Relaxed point defects in MgN2Be10C4 (R-3m)

Each is one defect in a periodic cell, named by the atoms that it adds and removes. Nearby atoms may have rearranged, and its site needn't be the most stable one. Unless it was free, the lattice is the bulk crystal's, which may come from another functional.

One N vacancy (Be90C36Mg9N17), relaxed in r2SCAN:
152
Lattice="4.5319 7.8496 0 -9.0639 0 0 -7.5532 11.3383 15.0314" pbc="T T T"
Mg -7.547 2.613 0.03
Mg -4.538 2.613 0.031
Mg -1.511 2.586 0.018
Mg -6.042 5.233 0.009
Mg -3.047 5.248 0.018
Mg 0.026 5.248 0.017
Mg -4.532 7.85 0.01
Mg 1.511 7.85 0.009
Mg -1.51 7.856 0.03
N -6.042 3.489 1.393
N -3.024 3.487 1.386
N 0.003 3.487 1.386
N -4.532 6.106 1.389
N -1.511 6.109 1.386
N 1.512 6.106 1.389
N -3.021 8.722 1.393
N 0.001 8.722 1.393
N 3.022 8.721 1.389
Be -9.062 1.742 1.891
Be -6.043 1.744 1.897
Be -3.024 1.741 1.892
Be -7.55 4.36 1.891
Be -4.536 4.36 1.892
Be -1.511 4.361 1.869
Be -6.043 6.977 1.886
Be -3.023 6.981 1.891
Be 0.002 6.981 1.891
Be -9.067 3.49 3.149
Be -7.553 6.105 3.149
Be -4.532 6.106 3.149
Be -1.511 6.102 3.149
Be -6.043 8.721 3.149
Be -6.043 3.489 3.152
Be -3.019 3.49 3.15
Be -3.022 8.721 3.152
Be 0 8.722 3.152
C -7.555 4.361 3.761
C -4.532 4.361 3.761
C -1.511 4.361 3.758
C -6.043 6.977 3.76
C -3.022 6.977 3.76
C -0.001 6.976 3.761
C -4.533 9.594 3.76
C -1.511 9.594 3.763
C 1.511 9.593 3.761
Be -9.065 5.233 4.39
Be -6.042 5.234 4.39
Be -3.021 5.233 4.391
Be -7.552 7.849 4.39
Be -4.533 7.849 4.391
Be -1.512 7.848 4.391
Be -6.043 10.466 4.391
Be -3.023 10.466 4.391
Be 0.001 10.467 4.391
Be -10.575 4.361 5.645
Be -7.554 4.361 5.645
Be -4.532 4.361 5.644
Be -9.064 6.977 5.645
Be -6.043 6.977 5.645
Be -3.022 6.977 5.645
Be -7.553 9.594 5.644
Be -4.533 9.594 5.645
Be -1.511 9.594 5.644
C -9.064 5.233 6.267
C -6.042 5.234 6.266
C -3.022 5.233 6.266
C -7.553 7.849 6.266
C -4.532 7.849 6.267
C -1.511 7.849 6.266
C -6.042 10.466 6.266
C -3.022 10.466 6.266
C 0 10.466 6.264
Be -10.575 6.105 6.885
Be -7.553 6.105 6.886
Be -4.532 6.106 6.886
Be -9.064 8.721 6.885
Be -6.042 8.721 6.886
Be -3.022 8.721 6.886
Be -7.553 11.338 6.885
Be -4.532 11.338 6.885
Be -1.511 11.338 6.885
Be -10.574 7.849 8.139
Be -7.553 7.849 8.14
Be -4.532 7.849 8.142
Be -9.064 10.466 8.136
Be -6.042 10.467 8.139
Be -3.022 10.467 8.139
Be -7.552 13.083 8.139
Be -4.532 13.083 8.141
Be -1.512 13.083 8.14
C -12.087 8.721 8.775
C -9.064 8.722 8.766
C -6.041 8.72 8.775
C -10.574 11.338 8.766
C -7.553 11.338 8.766
C -4.532 11.337 8.773
C -9.064 13.957 8.775
C -6.044 13.956 8.773
C -3.019 13.956 8.773
Be -10.575 9.594 9.377
Be -7.552 9.594 9.378
Be -4.532 9.594 9.381
Be -9.064 12.212 9.378
Be -6.044 12.21 9.381
Be -3.02 12.21 9.38
Be -7.553 14.826 9.381
Be -4.532 14.828 9.38
Be -1.51 14.827 9.383
Be -12.084 8.723 10.641
Be -9.064 8.73 10.624
Be -6.043 8.723 10.642
Be -10.567 11.334 10.624
Be -7.56 11.334 10.625
Be -4.532 11.345 10.639
Be -9.063 13.953 10.642
Be -6.037 13.951 10.639
Be -3.027 13.952 10.64
C -13.596 9.59 11.296
C -10.572 9.596 11.268
C -7.555 9.596 11.269
C -12.083 12.21 11.271
C -9.063 12.208 11.269
C -6.043 12.21 11.271
C -10.57 14.83 11.297
C -7.556 14.829 11.296
C -4.531 14.829 11.271
Be -12.062 10.474 11.87
Be -9.064 10.466 11.882
Be -6.065 10.474 11.87
Be -10.569 13.059 11.87
Be -7.558 13.059 11.87
Be -4.532 13.083 11.883
Be -9.062 15.7 11.89
Be -6.024 15.715 11.87
Be -3.039 15.716 11.87
Be -9.064 12.208 13.144
Be -6.03 12.218 13.15
Be -10.716 14.745 13.103
Be -7.414 14.748 13.102
Be -6.04 17.445 13.143
Be -3.024 17.445 13.144
Be -9.062 17.604 13.102
Be -12.097 12.218 13.15
Be -4.532 14.813 13.15
N -15.103 10.468 13.637
N -12.089 10.47 13.637
N -9.064 10.466 13.638
N -13.597 13.082 13.641
N -10.58 13.084 13.637
N -7.55 13.084 13.637
N -12.087 15.694 13.637
N -6.041 15.694 13.637
